Relaxed point defects in CdInSbTe (R3m)

Each is one defect in a periodic cell, named by the atoms that it adds and removes. Nearby atoms may have rearranged, and its site needn't be the most stable one. Unless it was free, the lattice is the bulk crystal's, which may come from another functional.

One Cd vacancy (Cd31In32Sb32Te32, charge -2), relaxed in r2SCAN+rVV10:
127
Lattice="-18.4244 0 0 -9.2122 -15.956 0 -9.2122 5.3187 15.1043" pbc="T T T"
Te -18.425 0.003 2.394
Te -25.34 -12.005 2.755
Te -20.734 -11.973 2.77
Te -16.123 -11.972 2.77
Te -11.516 -12.002 2.755
Te -23.033 -7.986 2.772
Te -18.43 -7.979 2.77
Te -13.825 -7.985 2.774
Te -9.216 -7.992 2.771
Te -20.707 -3.974 2.752
Te -16.151 -3.976 2.755
Te -11.525 -3.989 2.771
Te -6.905 -3.989 2.769
Te -13.847 0.007 2.757
Te -9.213 0 2.773
Te -4.579 0.011 2.755
Cd -18.427 -2.462 3.715
Cd -20.556 1.231 3.719
Cd -16.292 1.229 3.718
Cd -27.639 -10.675 3.771
Cd -23.066 -10.659 3.783
Cd -13.79 -10.659 3.784
Cd -18.429 -10.637 3.797
Cd -25.337 -6.648 3.79
Cd -20.732 -6.611 3.783
Cd -16.127 -6.615 3.784
Cd -11.518 -6.649 3.792
Cd -9.215 -2.659 3.792
Cd -23.003 -2.641 3.771
Cd -13.852 -2.644 3.773
Cd -11.548 1.313 3.786
Cd -6.877 1.314 3.785
Sb -18.427 -2.655 6.525
Sb -20.724 1.331 6.529
Sb -16.125 1.33 6.528
Sb -27.636 -10.643 6.572
Sb -23.027 -10.632 6.581
Sb -18.424 -10.633 6.59
Sb -13.822 -10.632 6.582
Sb -25.331 -6.647 6.584
Sb -20.728 -6.65 6.58
Sb -16.122 -6.65 6.582
Sb -11.518 -6.647 6.586
Sb -23.025 -2.652 6.572
Sb -13.826 -2.653 6.574
Sb -9.212 -2.653 6.585
Sb -11.51 1.335 6.583
Sb -6.912 1.336 6.583
In -27.637 -13.315 7.484
In -23.044 -13.303 7.495
In -18.424 -13.292 7.541
In -13.805 -13.302 7.498
In -25.338 -9.314 7.505
In -20.727 -9.306 7.54
In -16.123 -9.306 7.542
In -11.512 -9.315 7.506
In -23.026 -5.31 7.504
In -18.426 -5.304 7.497
In -13.824 -5.312 7.506
In -9.213 -5.317 7.501
In -20.713 -1.32 7.483
In -16.141 -1.321 7.481
In -11.525 -1.328 7.506
In -6.902 -1.327 7.507
Sb -20.728 -1.32 10.343
Sb -16.122 -1.322 10.34
Sb -18.422 2.67 10.344
Sb -29.951 -9.299 10.364
Sb -25.319 -9.298 10.363
Sb -20.692 -9.316 10.39
Sb -16.155 -9.317 10.392
Sb -27.636 -5.308 10.359
Sb -23.022 -5.318 10.362
Sb -18.424 -5.34 10.36
Sb -13.825 -5.321 10.364
Sb -25.339 -1.308 10.365
Sb -11.51 -1.311 10.363
Sb -23.046 2.681 10.359
Sb -13.799 2.68 10.355
Sb -9.21 2.707 10.392
In -27.636 -7.979 11.248
In -25.325 -3.976 11.248
In -11.526 -3.977 11.248
In -18.425 0.008 11.242
In -13.828 0.018 11.248
In -29.943 -11.97 11.256
In -25.326 -11.969 11.254
In -22.998 -7.986 11.279
In -13.85 -7.989 11.282
In -20.712 -3.98 11.252
In -16.136 -3.981 11.252
In -23.024 0.019 11.257
In -9.214 0.044 11.281
In -18.425 -7.963 11.421
In -25.323 3.992 11.408
In -11.524 3.992 11.403
Te -32.283 -7.996 14.125
Te -27.64 -7.973 14.103
Te -23.001 -7.99 14.123
Te -29.94 -3.992 14.103
Te -25.341 -3.987 14.103
Te -20.731 -4.01 14.105
Te -16.13 -4.019 14.105
Te -27.648 0.043 14.124
Te -23.063 0.02 14.108
Te -18.432 0.002 14.097
Te -13.811 0.008 14.101
Te -20.752 4.002 14.108
Te -16.102 4.004 14.106
Te -18.433 -8.284 14.206
Te -25.581 4.14 14.189
Te -11.279 4.131 14.186
Cd -20.583 -6.71 15.049
Cd -16.278 -6.719 15.05
Cd -11.546 1.49 15.046
Cd -29.979 -6.666 15.087
Cd -25.304 -6.661 15.087
Cd -18.427 -2.663 15.087
Cd -13.831 -2.657 15.09
Cd -27.641 -2.613 15.086
Cd -23.029 -2.646 15.091
Cd -20.743 1.339 15.088
Cd -16.121 1.342 15.086
Cd -25.337 1.501 15.051
Cd -23.165 5.236 15.052
Cd -13.687 5.244 15.05
Cd -18.426 5.315 15.091

Cd in place of one In atom (Cd33In31Sb32Te32, charge -1), relaxed in r2SCAN+rVV10:
128
Lattice="-18.4244 0 0 -9.2122 -15.956 0 -9.2122 5.3187 15.1043" pbc="T T T"
Te -25.335 -11.978 2.772
Te -20.731 -11.971 2.772
Te -16.121 -11.971 2.77
Te -11.516 -11.976 2.771
Te -23.034 -7.982 2.767
Te -18.427 -7.979 2.772
Te -13.819 -7.978 2.764
Te -9.214 -7.993 2.776
Te -20.724 -3.99 2.771
Te -16.127 -3.99 2.769
Te -11.529 -3.984 2.775
Te -6.9 -3.987 2.779
Te -18.425 -0.005 2.774
Te -13.823 -0.001 2.769
Te -9.212 -0.006 2.765
Te -4.602 -0.001 2.77
Cd -27.636 -10.642 3.796
Cd -23.037 -10.637 3.798
Cd -18.424 -10.638 3.798
Cd -13.813 -10.634 3.794
Cd -25.339 -6.648 3.79
Cd -20.733 -6.646 3.797
Cd -16.119 -6.644 3.796
Cd -11.511 -6.643 3.786
Cd -23.026 -2.657 3.796
Cd -18.424 -2.658 3.812
Cd -13.824 -2.657 3.797
Cd -9.214 -2.665 3.788
Cd -20.724 1.328 3.811
Cd -16.123 1.326 3.812
Cd -11.516 1.323 3.795
Cd -6.907 1.324 3.796
Sb -27.633 -10.647 6.576
Sb -23.031 -10.644 6.588
Sb -18.421 -10.636 6.589
Sb -13.811 -10.638 6.584
Sb -25.33 -6.651 6.579
Sb -20.725 -6.644 6.586
Sb -16.122 -6.641 6.587
Sb -11.515 -6.646 6.574
Sb -23.023 -2.655 6.577
Sb -13.824 -2.653 6.577
Sb -9.211 -2.657 6.576
Sb -18.421 -2.644 6.594
Sb -20.71 1.322 6.593
Sb -16.13 1.32 6.593
Sb -11.516 1.33 6.586
Sb -6.899 1.332 6.586
In -27.632 -13.289 7.544
In -23.042 -13.309 7.508
In -18.421 -13.303 7.5
In -13.8 -13.303 7.504
In -25.339 -9.311 7.499
In -20.731 -9.307 7.5
In -16.114 -9.305 7.499
In -11.504 -9.306 7.492
In -23.034 -5.315 7.498
In -18.425 -5.305 7.508
In -13.813 -5.312 7.496
In -9.211 -5.32 7.493
In -20.736 -1.338 7.543
In -11.517 -1.337 7.496
In -6.906 -1.336 7.495
In -16.111 -1.337 7.551
Sb -29.94 -9.295 10.348
Sb -25.329 -1.313 10.349
Sb -25.319 -9.311 10.354
Sb -20.721 -9.309 10.355
Sb -16.121 -9.301 10.354
Sb -27.629 -5.312 10.353
Sb -23.025 -5.323 10.353
Sb -18.425 -5.304 10.36
Sb -13.816 -5.323 10.351
Sb -20.687 -1.299 10.368
Sb -16.149 -1.307 10.373
Sb -11.5 -1.321 10.351
Sb -18.418 2.618 10.37
Sb -13.818 2.649 10.36
Sb -23.012 2.671 10.356
Sb -9.203 2.669 10.355
In -29.893 -11.961 11.22
In -25.36 -11.98 11.222
In -20.735 -11.975 11.243
In -16.103 -11.966 11.243
In -27.627 -7.978 11.237
In -23.027 -7.978 11.245
In -18.424 -7.962 11.244
In -13.816 -7.976 11.246
In -25.324 -3.978 11.238
In -16.107 -3.958 11.223
In -11.515 -3.986 11.239
In -20.742 -3.949 11.224
In -23.001 -0.012 11.216
In -13.834 -0.034 11.226
In -9.205 0.006 11.245
Cd -18.415 0.002 11.306
Te -32.247 -7.98 14.097
Te -27.636 -7.984 14.092
Te -23.025 -7.98 14.097
Te -18.426 -7.982 14.098
Te -29.945 -3.988 14.094
Te -25.329 -3.987 14.094
Te -20.72 -3.99 14.088
Te -16.13 -3.993 14.088
Te -27.636 0.002 14.097
Te -23.029 0.008 14.083
Te -18.423 0.007 14.135
Te -13.818 0.005 14.09
Te -25.335 3.989 14.096
Te -20.732 3.986 14.085
Te -16.114 3.984 14.088
Te -11.511 3.988 14.097
Cd -18.422 -10.636 15.099
Cd -29.94 -6.648 15.091
Cd -25.33 -6.648 15.09
Cd -20.724 -6.636 15.093
Cd -16.123 -6.637 15.093
Cd -27.636 -2.656 15.091
Cd -13.833 -2.652 15.084
Cd -23.015 -2.646 15.082
Cd -18.423 -2.628 15.097
Cd -25.322 1.328 15.09
Cd -20.709 1.322 15.094
Cd -16.137 1.323 15.101
Cd -11.522 1.328 15.092
Cd -23.021 5.314 15.091
Cd -18.422 5.304 15.082
Cd -13.821 5.314 15.092

Sb in place of one Te atom (Cd32In32Sb33Te31, charge -1), relaxed in r2SCAN+rVV10:
128
Lattice="-18.4244 0 0 -9.2122 -15.956 0 -9.2122 5.3187 15.1043" pbc="T T T"
Te -25.339 -11.976 2.778
Te -20.733 -11.973 2.774
Te -16.124 -11.971 2.774
Te -11.518 -11.97 2.775
Te -23.045 -7.977 2.767
Te -18.431 -7.979 2.774
Te -13.817 -7.974 2.768
Te -9.217 -8.002 2.764
Te -20.731 -3.989 2.777
Te -16.127 -3.989 2.778
Te -11.535 -3.982 2.765
Te -6.894 -3.982 2.767
Te -18.429 -0.003 2.779
Te -13.824 -0.006 2.776
Te -9.212 -0.015 2.767
Te -4.606 -0.003 2.775
Cd -27.639 -10.633 3.801
Cd -23.037 -10.632 3.794
Cd -18.427 -10.638 3.797
Cd -13.818 -10.629 3.795
Cd -20.741 -6.65 3.794
Cd -16.119 -6.648 3.796
Cd -11.497 -6.636 3.777
Cd -6.935 -6.638 3.778
Cd -23.037 -2.661 3.802
Cd -18.428 -2.662 3.804
Cd -13.814 -2.664 3.8
Cd -9.214 -2.686 3.777
Cd -20.732 1.333 3.802
Cd -16.12 1.327 3.804
Cd -11.511 1.321 3.793
Cd -6.914 1.323 3.795
Sb -27.636 -10.64 6.584
Sb -23.036 -10.639 6.585
Sb -18.424 -10.636 6.588
Sb -13.812 -10.637 6.586
Sb -25.335 -6.648 6.573
Sb -20.731 -6.643 6.585
Sb -16.12 -6.641 6.588
Sb -11.515 -6.647 6.571
Sb -23.026 -2.655 6.586
Sb -18.424 -2.651 6.59
Sb -13.82 -2.657 6.585
Sb -9.213 -2.661 6.571
Sb -20.719 1.329 6.589
Sb -16.127 1.325 6.591
Sb -11.517 1.325 6.584
Sb -6.904 1.327 6.587
In -27.635 -13.291 7.519
In -23.035 -13.302 7.508
In -18.424 -13.303 7.501
In -13.812 -13.3 7.509
In -25.341 -9.303 7.501
In -20.733 -9.307 7.5
In -16.117 -9.306 7.501
In -11.508 -9.302 7.501
In -23.041 -5.317 7.501
In -18.427 -5.314 7.509
In -13.809 -5.317 7.501
In -9.213 -5.321 7.495
In -20.732 -1.332 7.518
In -16.115 -1.335 7.519
In -11.513 -1.34 7.501
In -6.912 -1.34 7.5
Sb -29.935 -9.314 10.354
Sb -25.329 -9.316 10.355
Sb -20.727 -9.302 10.358
Sb -16.117 -9.301 10.359
Sb -27.635 -5.314 10.353
Sb -23.02 -5.309 10.355
Sb -18.424 -5.296 10.364
Sb -13.824 -5.309 10.355
Sb -25.322 -1.319 10.354
Sb -20.692 -1.301 10.354
Sb -16.149 -1.307 10.352
Sb -11.52 -1.319 10.355
Sb -18.421 2.62 10.353
Sb -23.011 2.658 10.364
Sb -13.828 2.654 10.363
Sb -9.208 2.663 10.359
In -20.735 -11.97 11.249
In -27.634 -7.979 11.248
In -13.807 -7.971 11.249
In -25.33 -3.983 11.249
In -11.518 -3.984 11.249
In -9.21 -0.005 11.25
In -29.908 -11.976 11.266
In -25.357 -11.979 11.265
In -16.108 -11.969 11.251
In -23.038 -7.97 11.25
In -18.423 -7.963 11.251
In -20.731 -3.954 11.266
In -16.118 -3.959 11.267
In -23.006 -0.011 11.265
In -13.84 -0.015 11.267
In -18.42 -0.001 11.403
Te -32.245 -7.979 14.101
Te -27.636 -7.986 14.101
Te -23.032 -7.977 14.101
Te -18.43 -7.978 14.104
Te -29.95 -3.989 14.102
Te -25.334 -3.985 14.102
Te -20.727 -3.994 14.108
Te -16.14 -4.007 14.11
Te -27.642 -0.001 14.101
Te -23.048 0.021 14.109
Sb -18.429 0.009 14.149
Te -13.813 0.009 14.11
Te -25.337 3.993 14.104
Te -20.742 3.991 14.109
Te -16.101 3.987 14.11
Te -11.514 3.986 14.103
Cd -32.238 -10.634 15.098
Cd -23.029 -10.632 15.097
Cd -18.426 -10.634 15.1
Cd -29.938 -6.648 15.093
Cd -25.335 -6.644 15.094
Cd -20.733 -6.635 15.096
Cd -16.121 -6.648 15.099
Cd -27.642 -2.66 15.094
Cd -13.845 -2.652 15.082
Cd -23.019 -2.639 15.084
Cd -18.427 -2.56 15.064
Cd -25.343 1.334 15.1
Cd -20.656 1.291 15.062
Cd -16.2 1.287 15.066
Cd -11.52 1.326 15.099
Cd -18.417 5.298 15.083
